Relaxed structures: VSn

In VSn, a fraction x of the V atoms was replaced by Ta. Every composition used one cell of 12 atoms with 6 of these sites, and the atoms and the lattice relaxed.

VSn (Cmmm), relaxed in r2SCAN:
{"group": "Cmmm", "cell": {"a": 5.435, "b": 9.416, "c": 4.621}, "sites": [["Sn", "2a", 0, 0, 0], ["Sn", "4j", 0, 0.3334, 0.5], ["V", "2b", 0, 0.5, 0], ["V", "4e", 0.25, 0.25, 0]]}

VSn (Cmmm), relaxed in PBEsol:
{"group": "Cmmm", "cell": {"a": 5.397, "b": 9.346, "c": 4.583}, "sites": [["Sn", "2a", 0, 0, 0], ["Sn", "4j", 0, 0.3333, 0.5], ["V", "2b", 0, 0.5, 0], ["V", "4e", 0.25, 0.25, 0]]}

VSn (Cmmm), relaxed in r2SCAN+D3(BJ):
{"group": "Cmmm", "cell": {"a": 5.408, "b": 9.369, "c": 4.592}, "sites": [["Sn", "2a", 0, 0, 0], ["Sn", "4j", 0, 0.3334, 0.5], ["V", "2b", 0, 0.5, 0], ["V", "4e", 0.25, 0.25, 0]]}

VSn (Cmmm), relaxed in HSE06:
{"group": "Cmmm", "cell": {"a": 5.403, "b": 9.36, "c": 4.612}, "sites": [["Sn", "2a", 0, 0, 0], ["Sn", "4j", 0, 0.3334, 0.5], ["V", "2b", 0, 0.5, 0], ["V", "4e", 0.25, 0.25, 0]]}

VSn (Cmmm), relaxed in HSEsol:
{"group": "Cmmm", "cell": {"a": 5.359, "b": 9.282, "c": 4.569}, "sites": [["Sn", "2a", 0, 0, 0], ["Sn", "4j", 0, 0.3334, 0.5], ["V", "2b", 0, 0.5, 0], ["V", "4e", 0.25, 0.25, 0]]}

TaV5Sn6 (Immm), relaxed in PBEsol:
{"group": "Immm", "cell": {"a": 5.492, "b": 9.245, "c": 9.399}, "sites": [["Sn", "2a", 0, 0, 0], ["Sn", "2d", 0, 0.5, 0], ["Sn", "8l", 0, 0.2477, 0.329], ["Ta", "2b", 0, 0.5, 0.5], ["V", "2c", 0, 0, 0.5], ["V", "8m", 0.2458, 0, 0.2517]]}

TaVSn2 (Imm2), relaxed in PBEsol:
{"group": "Imm2", "cell": {"a": 9.399, "b": 9.646, "c": 5.576}, "sites": [["Sn", "2a", 0, 0, 0.0092], ["Sn", "2b", 0, 0.5, 0.4825], ["Sn", "8e", 0.2478, 0.3336, 0.0029], ["Ta", "2a", 0, 0, 0.5038], ["Ta", "4d", 0, 0.2531, 0.7527], ["V", "2b", 0, 0.5, 0.9905], ["V", "4d", 0, 0.2499, 0.2484]]}

TaVSn2 (Imm2), relaxed in r2SCAN+D3(BJ):
{"group": "Imm2", "cell": {"a": 9.412, "b": 9.679, "c": 5.589}, "sites": [["Sn", "2a", 0, 0, 0.0081], ["Sn", "2b", 0, 0.5, 0.4847], ["Sn", "8e", 0.2479, 0.3337, 0.0025], ["Ta", "2a", 0, 0, 0.5032], ["Ta", "4d", 0, 0.253, 0.7525], ["V", "2b", 0, 0.5, 0.9923], ["V", "4d", 0, 0.2505, 0.2484]]}

TaVSn2 (Imm2), relaxed in HSE06:
{"group": "Imm2", "cell": {"a": 9.462, "b": 9.692, "c": 5.589}, "sites": [["Sn", "2a", 0, 0, 0.005], ["Sn", "2b", 0, 0.5, 0.4882], ["Sn", "8e", 0.248, 0.3338, 0.0024], ["Ta", "2a", 0, 0, 0.5009], ["Ta", "4d", 0, 0.2533, 0.7532], ["V", "2b", 0, 0.5, 0.9948], ["V", "4d", 0, 0.2511, 0.2475]]}

TaVSn2 (Imm2), relaxed in HSEsol:
{"group": "Imm2", "cell": {"a": 9.378, "b": 9.615, "c": 5.549}, "sites": [["Sn", "2a", 0, 0, 0.0054], ["Sn", "2b", 0, 0.5, 0.4875], ["Sn", "8e", 0.248, 0.3337, 0.0026], ["Ta", "2a", 0, 0, 0.5008], ["Ta", "4d", 0, 0.2534, 0.7531], ["V", "2b", 0, 0.5, 0.995], ["V", "4d", 0, 0.2513, 0.2474]]}

Ta5VSn6 (C2/m), relaxed in PBEsol:
{"group": "C2/m", "cell": {"a": 11.338, "b": 9.489, "c": 5.686, "beta": 119.93}, "sites": [["Sn", "4i", 0.2457, 0.5, 0.0012], ["Sn", "8j", 0.0813, 0.2522, 0.3257], ["Ta", "2a", 0, 0, 0], ["Ta", "2c", 0, 0, 0.5], ["Ta", "2d", 0, 0.5, 0.5], ["Ta", "4i", 0.2481, 0.5, 0.5004], ["V", "2b", 0, 0.5, 0]]}

TaSn (Cmmm), relaxed in r2SCAN:
{"group": "Cmmm", "cell": {"a": 5.77, "b": 9.987, "c": 4.797}, "sites": [["Sn", "2a", 0, 0, 0], ["Sn", "4j", 0, 0.3333, 0.5], ["Ta", "2b", 0, 0.5, 0], ["Ta", "4e", 0.25, 0.25, 0]]}

TaSn (Cmmm), relaxed in PBEsol:
{"group": "Cmmm", "cell": {"a": 5.731, "b": 9.92, "c": 4.768}, "sites": [["Sn", "2a", 0, 0, 0], ["Sn", "4j", 0, 0.3332, 0.5], ["Ta", "2b", 0, 0.5, 0], ["Ta", "4e", 0.25, 0.25, 0]]}

TaSn (Cmmm), relaxed in r2SCAN+D3(BJ):
{"group": "Cmmm", "cell": {"a": 5.749, "b": 9.95, "c": 4.772}, "sites": [["Sn", "2a", 0, 0, 0], ["Sn", "4j", 0, 0.3332, 0.5], ["Ta", "2b", 0, 0.5, 0], ["Ta", "4e", 0.25, 0.25, 0]]}

TaSn (Cmmm), relaxed in HSE06:
{"group": "Cmmm", "cell": {"a": 5.759, "b": 9.969, "c": 4.792}, "sites": [["Sn", "2a", 0, 0, 0], ["Sn", "4j", 0, 0.3333, 0.5], ["Ta", "2b", 0, 0.5, 0], ["Ta", "4e", 0.25, 0.25, 0]]}

TaSn (Cmmm), relaxed in HSEsol:
{"group": "Cmmm", "cell": {"a": 5.72, "b": 9.9, "c": 4.751}, "sites": [["Sn", "2a", 0, 0, 0], ["Sn", "4j", 0, 0.3333, 0.5], ["Ta", "2b", 0, 0.5, 0], ["Ta", "4e", 0.25, 0.25, 0]]}
